Relaxed structures from a DFT study of an O vacancy near the interface of amorphous Al2O3 on amorphous InGa3Zn2O8

They can include metastable forms and reference structures, such as a clean host or a free molecule. Learned potentials proposed many of the starting structures, and made any amorphous part.

A periodic cell (Al104Ga60In20O315Zn40, charge +1, net moment 1 μB), relaxed in HSE06:
539
Lattice="11 11 0 -11 11 0 0 0 25.3497" pbc="T T T"
Ga -2.625 3.917 0.241
Ga -2.604 14.932 0.243
O -3.12 9.352 0.257
O 7.816 9.366 0.253
O 0.28 9.915 0.281
O 0.261 20.923 0.283
In 2.543 3.928 0.404
In 2.51 14.908 0.44
Zn 7.166 11.222 0.549
Zn 3.579 11.797 0.546
Zn -3.432 11.3 0.725
Zn -7.428 11.703 0.678
O -5.355 7.192 0.756
O 5.822 7.191 0.926
Ga -5.447 16.205 0.945
Ga -1.433 20.119 0.916
Ga 3.274 7.35 1.04
Ga -1.403 9.076 0.967
Ga 5.545 16.248 0.961
Ga 3.427 18.342 0.979
O -2.105 5.512 1.132
O 3.701 5.527 1.112
O 3.691 16.475 1.093
In -0.083 6.185 1.2
O 1.439 7.744 1.202
O 5.802 14.125 1.216
O -5.227 14.159 1.2
O -2.015 16.466 1.189
In -0.011 17.201 1.228
O 1.507 18.733 1.171
O 3.339 10.149 1.493
O -1.949 2.883 1.608
O -2.026 13.825 1.608
O 0.352 1.014 1.748
Zn -0.006 2.922 1.692
O 0.376 11.98 1.747
O -8.049 13.334 1.677
O 2.999 13.3 1.692
Zn -0.082 13.862 1.665
O -7.719 10.14 1.752
Zn -9.565 9.727 1.883
Zn 1.506 9.801 1.884
O -1.989 10.519 2.183
O 8.96 10.562 2.155
O 6.036 11.219 2.236
O -4.697 11.335 2.205
O 0.801 15.451 2.296
O -1.139 18.817 2.311
O 0.746 4.573 2.378
O -1.107 7.773 2.371
Ga 6.001 13.04 2.636
Ga -4.958 13.08 2.624
O -7.081 7.815 2.743
O 3.945 7.972 2.715
O -5.037 5.48 2.801
Zn -2.689 6.379 2.814
O -5.028 16.448 2.794
Zn -2.642 17.376 2.832
Ga 5.639 7.276 3.016
Ga 4.294 10.136 3.024
Ga 10.282 11.412 3.127
O -3.749 7.965 3.157
Ga -0.669 11.368 3.163
Zn -2.311 3.578 3.32
Ga -5.401 7.271 3.3
O 7.293 7.925 3.314
Zn -2.307 14.611 3.309
Ga -7.162 9.88 3.464
In -3.712 9.979 3.489
In 7.408 9.959 3.453
Ga 2.838 12.94 3.47
Ga -8.18 13.031 3.464
O 0.458 9.856 3.59
O 0.364 20.848 3.578
O 0.947 17.7 3.842
O 7.296 13.287 3.903
O -6.351 13.527 3.86
O 4.654 13.487 3.907
Zn -6.231 15.57 3.946
Ga -0.264 19.077 3.928
O 1.13 6.862 3.992
Ga -0.214 8.111 3.969
O 3.059 11.194 3.989
O -3.734 13.416 3.962
Zn 4.798 15.531 3.959
Ga 1.272 15.775 4.041
Ga 1.335 4.933 4.096
O -8.147 11.365 4.144
O -1.013 1.844 4.299
O -2.343 5.165 4.32
O 5.516 9.789 4.337
O -1.016 12.82 4.281
O -2.286 16.174 4.339
Zn 2.804 18.106 4.28
O -5.595 9.724 4.396
Zn 2.958 7.347 4.456
O 1.77 3.009 4.559
O 1.758 13.863 4.572
O 3.085 16.158 4.643
O 3.145 5.257 4.721
O -8.076 8.902 4.999
Zn 1.961 9.973 4.99
O -2.388 10.637 4.985
O 8.661 10.653 4.976
O -5.927 7.173 5.127
O 4.922 7.317 5.067
Zn -9.421 10.336 5.108
Ga -2.708 12.477 5.228
Ga 8.295 12.476 5.277
O -0.944 8.03 5.628
Ga -5.528 13.442 5.567
Ga 5.462 13.369 5.626
O -5.114 15.248 5.638
O -0.966 18.978 5.593
O 5.909 15.181 5.663
Zn -0.271 2.947 5.818
O 0.54 4.739 5.81
O 0.518 15.66 5.769
Zn -0.312 13.877 5.865
Ga -6.429 8.81 5.962
Ga 5.218 8.905 5.997
O -4.379 12.13 6.124
In -3.195 4.956 6.234
O 6.665 12.136 6.227
In -3.207 15.926 6.237
Zn 4.779 5.932 6.386
Zn 4.803 16.848 6.441
O -2.217 2.819 6.543
In 2.458 3.881 6.512
O -2.246 13.809 6.508
In 2.423 14.88 6.501
Zn -0.264 17.293 6.547
Zn -0.227 6.36 6.616
O 0.949 10.256 6.585
In -1.936 9.504 6.723
In 9.043 9.46 6.655
O -6.968 13.423 6.737
O 3.977 13.398 6.742
O 0.547 21.3 6.685
O 4.632 10.431 6.936
O 6.933 9.059 6.965
O -6.5 10.401 6.984
O -3.938 9.145 7.251
O 0.966 2.49 7.422
Ga -4.737 10.786 7.367
O 0.965 13.471 7.445
O 1.289 18.061 7.444
O -1.805 5.729 7.464
O 1.379 7.068 7.475
Zn 1.733 11.691 7.516
O -1.812 16.707 7.463
Ga 6.421 10.8 7.641
O -4.694 17.015 7.594
O 3.663 5.084 7.744
O -4.694 5.997 7.66
Zn -9.514 11.61 7.725
O 3.586 16.093 7.723
O -6.793 8.009 7.774
O 4.298 8.023 7.816
Ga 0.954 8.785 7.756
Ga 0.818 19.752 7.751
O 8.517 11.071 8.121
O -2.106 11.22 8.092
O -0.805 8.853 8.425
Ga -6.583 12.877 8.442
O -0.941 19.847 8.441
Ga 4.422 12.963 8.47
In -2.968 13.162 8.489
In 8.028 13.262 8.515
Ga 3.908 9.76 8.558
Zn 2.905 6.72 8.712
Ga -7.169 9.741 8.666
O -4.899 12.119 8.698
Zn 2.821 17.692 8.684
In 6.151 7.728 8.841
In -4.829 7.808 8.809
O 3.183 11.692 8.837
O 6.107 12.303 8.776
O -8.993 9.468 8.905
O -7.888 11.696 8.861
O -3.889 14.966 8.948
Ga -5.587 15.783 8.873
O 2.135 9.403 8.982
Ga 5.479 15.844 8.992
O -3.847 4.039 9.133
Ga 0.367 2.74 9.187
Ga 0.376 13.68 9.231
Zn -2.192 16.068 9.223
Zn -2.184 5.176 9.259
O 5.677 9.821 9.414
O -1.339 3.231 9.531
O -1.351 14.182 9.529
O 0.178 0.834 9.586
O -5.555 9.668 9.64
O -6.521 14.253 9.646
O 4.458 14.346 9.655
O 1.605 3.935 9.842
Ga 9.521 10.903 9.771
Ga -1.388 10.954 9.812
O 0.264 11.864 9.779
O -3.153 7.293 9.935
Ga -1.433 7.92 9.888
O 1.584 14.93 9.855
Ga -1.499 18.884 9.911
O 4.91 6.233 9.961
O -6.11 6.31 9.983
O -3.22 18.309 9.977
O -0.824 6.264 10.328
Zn -9.143 11.015 10.323
Zn 1.95 10.986 10.291
O -0.931 17.213 10.332
Zn -4.727 11.224 10.568
Zn 6.311 11.338 10.598
O -2.798 12.006 10.559
O 8.239 12.058 10.556
O 2.097 17.883 10.625
O 2.273 6.871 10.715
Ga 3.073 3.306 10.823
Ga 3.064 14.364 10.851
O -1.188 9.47 10.974
O -1.233 20.457 10.971
In 0.793 5.399 11.219
In 0.711 16.376 11.196
O -8.067 9.79 11.316
O 3.059 9.812 11.347
O -8.603 12.706 11.473
O 2.461 12.741 11.5
In -1.815 2.634 11.687
Zn -3.152 6.345 11.745
Ga 4.343 6.354 11.735
In -1.853 13.587 11.686
Zn -3.231 17.298 11.746
Ga 4.446 17.374 11.779
Ga 2.245 8.319 11.934
Ga 2.182 19.259 11.883
O 3.536 4.622 12.043
O 0.001 3.572 12.076
O -2.786 4.486 12.142
O -5.695 12.009 12.071
O 5.334 12.057 12.088
O -0.028 14.528 12.071
O -2.827 15.446 12.13
O 3.575 15.673 12.053
O -4.915 6.942 12.408
O 6.01 6.943 12.368
Zn -7.34 11.127 12.506
Zn 3.67 11.206 12.53
O -0.699 1.077 12.808
Ga 1.081 1.524 12.81
Ga -1.127 9.111 12.841
O -0.715 12.052 12.813
Ga 1.063 12.532 12.764
Ga -1.169 20.076 12.834
O 3.489 7.462 13.029
O -2.492 7.865 12.959
O 0.648 8.333 12.984
O 3.491 18.474 12.977
O -2.538 18.835 12.952
O 0.607 19.303 12.967
O 0.703 5.656 13.312
O 0.665 16.63 13.29
Ga -4.818 12.845 13.416
Ga 6.213 12.885 13.433
Ga 6.7 8.242 13.521
O -9.022 11.048 13.524
O 1.964 11.055 13.5
Ga -4.245 8.256 13.556
O -2.972 13.098 13.611
O 8.055 13.124 13.611
O -5.007 14.655 13.692
O 6.019 14.69 13.695
Al -3.149 4.115 13.831
Al 0.17 4.074 13.847
Zn 4.123 4.138 13.783
O -4.425 10.047 13.798
O 6.564 10.037 13.782
Al 0.149 15.048 13.841
Al -3.176 15.08 13.827
Zn 4.139 15.144 13.783
O 1.386 2.794 14.04
O 1.371 13.776 14.03
Al 0.743 7.078 14.284
Al 0.717 18.052 14.261
O -1.271 10.024 14.435
O 9.717 10.023 14.409
O -1.448 4.047 14.597
Ga -1.547 11.94 14.576
Ga 9.46 11.952 14.567
O -1.467 15.019 14.591
O -3.481 5.622 14.802
Al -7.246 7.507 14.825
O -3.496 16.602 14.791
Al 3.759 7.503 14.853
O 4.216 5.706 15.036
O 4.223 16.717 15.023
O -5.206 7.622 15.102
O 5.79 7.613 15.099
O -7.6 9.304 15.101
O 3.404 9.314 15.1
Al 2.039 10.481 15.135
O -5.47 12.361 15.133
O 5.545 12.372 15.129
Al -8.96 10.476 15.161
O 2.11 6.823 15.31
O -0.642 7.294 15.318
Al -4.508 10.848 15.334
Al 6.499 10.845 15.316
O 2.105 17.812 15.263
O -0.658 18.284 15.302
O 3.322 3.437 15.528
O 3.328 14.439 15.509
Al -5.102 5.803 15.633
Al -5.107 16.79 15.632
Al -2.196 6.502 15.733
Al -2.214 17.495 15.723
Al 1.517 2.521 15.819
Al 1.51 13.512 15.806
O -0.43 1.918 15.867
O 0.854 4.3 15.877
Al 2.555 5.139 15.873
Al -1.011 9.002 15.937
O -2.912 11.382 15.914
O 8.093 11.383 15.903
O -0.431 12.91 15.876
O 0.85 15.295 15.859
Al 2.552 16.137 15.853
Al -1.021 19.998 15.902
O 0.719 9.659 16.032
O 2.339 11.957 16.044
O 0.696 20.664 16.04
O -2.691 8.224 16.096
O -8.671 11.961 16.055
O -2.691 19.222 16.097
Al -6.172 13.705 16.178
Al 4.835 13.715 16.173
Al -1.124 3.582 16.379
Al -1.136 14.573 16.375
O -5.226 9.805 16.535
O 5.782 9.81 16.523
O -5.137 15.131 16.493
O 5.867 15.141 16.49
Al -4.361 8.221 16.743
Al 6.635 8.22 16.735
Al -6.892 9.354 16.744
Al 4.114 9.37 16.734
O -1.938 5.199 16.938
O -1.949 16.194 16.931
O -2.826 2.889 16.958
O -6.9 7.642 17.01
O 4.107 7.656 17.013
O -2.83 13.884 16.966
O -4.248 6.384 17.182
O -4.252 17.381 17.178
Al -3.607 4.438 17.362
Al -3.615 15.432 17.364
Al -2.943 12.222 17.475
Al 8.065 12.225 17.467
O 2.657 5.309 17.618
O -8.05 10.2 17.642
O 2.644 16.306 17.598
O 2.97 10.206 17.656
O -6.605 12.954 17.673
O 4.404 12.96 17.665
O 1.637 2.582 17.772
Al 1.215 9.631 17.76
O 1.637 13.577 17.758
Al 1.194 20.63 17.775
Al -8.232 12.032 17.915
Al 2.778 12.038 17.904
O -0.717 9.128 18.099
Al 2.935 17.975 18.144
O -0.709 20.133 18.14
O -0.577 3.491 18.198
Al 2.944 6.983 18.151
O 1.491 7.972 18.244
O -0.575 14.489 18.189
O 1.485 18.965 18.233
O -4.369 11.638 18.336
O 6.639 11.635 18.334
Al 1.274 15.345 18.337
Al 1.289 4.345 18.357
Al 0.025 1.823 18.535
O -4.065 8.546 18.471
O 6.927 8.546 18.465
O -1.538 11.827 18.473
O 9.461 11.835 18.483
Al 0.024 12.815 18.513
O 0.226 5.743 18.622
O -10.007 11.23 18.583
O 0.998 11.221 18.572
O 0.215 16.747 18.605
Al -3.653 6.844 18.933
Al -1.442 16.079 18.949
Al -3.658 17.847 18.929
Al -1.438 5.077 18.956
Al -0.152 7.454 18.961
Al -0.159 18.457 18.96
O -3.393 4.799 19.086
O -1.907 6.881 19.085
O -3.406 15.797 19.087
O -1.914 17.878 19.081
Al -5.775 12.571 19.219
Al 5.238 12.577 19.21
Al -1.451 10.257 19.329
Al -4.53 10.079 19.379
Al 6.481 10.083 19.373
Al 9.56 10.271 19.351
O -6.183 9.371 19.649
O 4.834 9.372 19.674
O -7.513 11.944 19.673
O 3.502 11.955 19.661
O 3.566 6.811 19.776
O 3.557 17.799 19.767
O 2.003 4.251 20.079
O -4.941 6.454 20.097
O 6.074 6.47 20.121
O 6.055 13.937 20.133
O 1.975 15.256 20.062
O 0.582 1.92 20.246
O -2.944 10.092 20.219
O 8.059 10.073 20.222
O 0.572 12.905 20.227
O -4.967 13.938 20.152
Al -9.909 11.171 20.472
Al 1.077 11.154 20.454
Al -4.751 15.723 20.537
Al 6.24 15.72 20.531
Al -6.002 7.844 20.627
O -8.804 9.75 20.597
O 2.215 9.752 20.609
O -5.189 11.484 20.625
O 5.821 11.491 20.631
O -1.132 4.718 20.685
O 0.276 7.519 20.684
Al 5.008 7.854 20.654
Al -7.129 10.481 20.675
Al 3.88 10.501 20.66
O -1.133 15.713 20.675
O 0.272 18.517 20.681
Al 3.037 5.516 20.828
O -0.464 10.321 20.753
Al 3.032 16.503 20.817
O -0.465 21.363 20.781
Al 1.389 14.042 21.228
Al 1.411 3.043 21.254
O 4.455 15.615 21.409
O 4.473 4.662 21.45
Al 0.126 5.845 21.529
Al 1.818 8.155 21.539
Al -4.344 12.835 21.487
Al 6.664 12.854 21.48
Al 0.132 16.841 21.516
Al 1.817 19.159 21.532
O -4.669 8.6 21.612
O 6.322 8.622 21.672
O 1.88 6.258 21.924
O -7.317 8.19 21.882
O 3.688 8.15 21.916
Al -3.307 9.58 21.879
Al 7.714 9.579 21.889
O 1.883 17.254 21.915
O -3.729 4.888 22.046
O -2.666 13.355 21.984
O 8.337 13.357 21.99
O -3.722 15.891 22.05
Al -2.039 4.23 22.156
O 1.08 11.416 22.244
O 2.773 13.455 22.227
Al -2.03 15.219 22.151
O -9.885 11.425 22.267
O -8.211 13.464 22.27
O 0.503 3.987 22.396
O 0.49 14.971 22.388
O -6.991 10.93 22.483
O 4.003 10.933 22.478
Al -0.291 10.184 22.57
Al -0.271 21.205 22.588
O -1.819 9.065 22.707
Al -6.769 14.405 22.676
Al 4.21 14.392 22.668
O -1.798 20.072 22.715
O -1.126 6.048 22.776
O -3.809 11.1 22.849
O 5.709 13.47 22.847
O -1.111 17.041 22.767
O 7.211 11.089 22.869
O -5.286 13.464 22.859
O 0.901 8.846 23.038
Al -8.419 11.83 23.046
Al 2.553 11.833 22.994
O 0.909 19.848 23.038
Al -4.354 5.768 23.458
O -5.923 6.394 23.478
Al -1.683 7.488 23.542
Al -6.7 7.922 23.482
Al 4.273 7.917 23.529
Al -5.534 10.802 23.525
Al 5.478 10.765 23.473
Al -2.485 12.35 23.46
Al 8.534 12.37 23.477
Al -4.313 16.765 23.474
Al -1.641 18.488 23.533
O 5.142 6.445 23.655
O -0.973 11.48 23.861
O 10.044 11.498 23.865
O -1.675 3.787 23.952
O -3.346 7.112 24.039
O -1.676 14.791 23.952
O -3.302 18.113 24.035
Al 0.092 3.978 24.068
Al 0.091 14.979 24.064
O -5.526 9.145 24.155
O 5.441 9.139 24.199
O 4.086 14.42 24.438
O -6.87 14.514 24.435
O -8.032 8.049 24.637
O 2.129 11.597 24.642
O 2.925 8.014 24.662
O -8.856 11.564 24.695
O -4.328 4.562 24.842
Al 1.096 8.423 24.784
Al -5.225 13.571 24.776
Al 5.797 13.62 24.757
Al 1.129 19.418 24.78
O 5.28 11.822 24.897
O -5.846 11.861 24.899
O -3.415 12.886 24.873
O 7.593 12.921 24.882
O -4.271 15.583 24.859
O 0.974 5.167 25.013
O -0.674 7.724 24.99
O 0.976 16.163 25
O -0.658 18.732 24.988
O 0.576 2.62 25.083
Al 6.657 8.146 25.054
Al -4.336 8.192 25.076
O 0.542 13.606 25.082
Al 0.435 0.781 25.224
Al 0.427 11.763 25.203
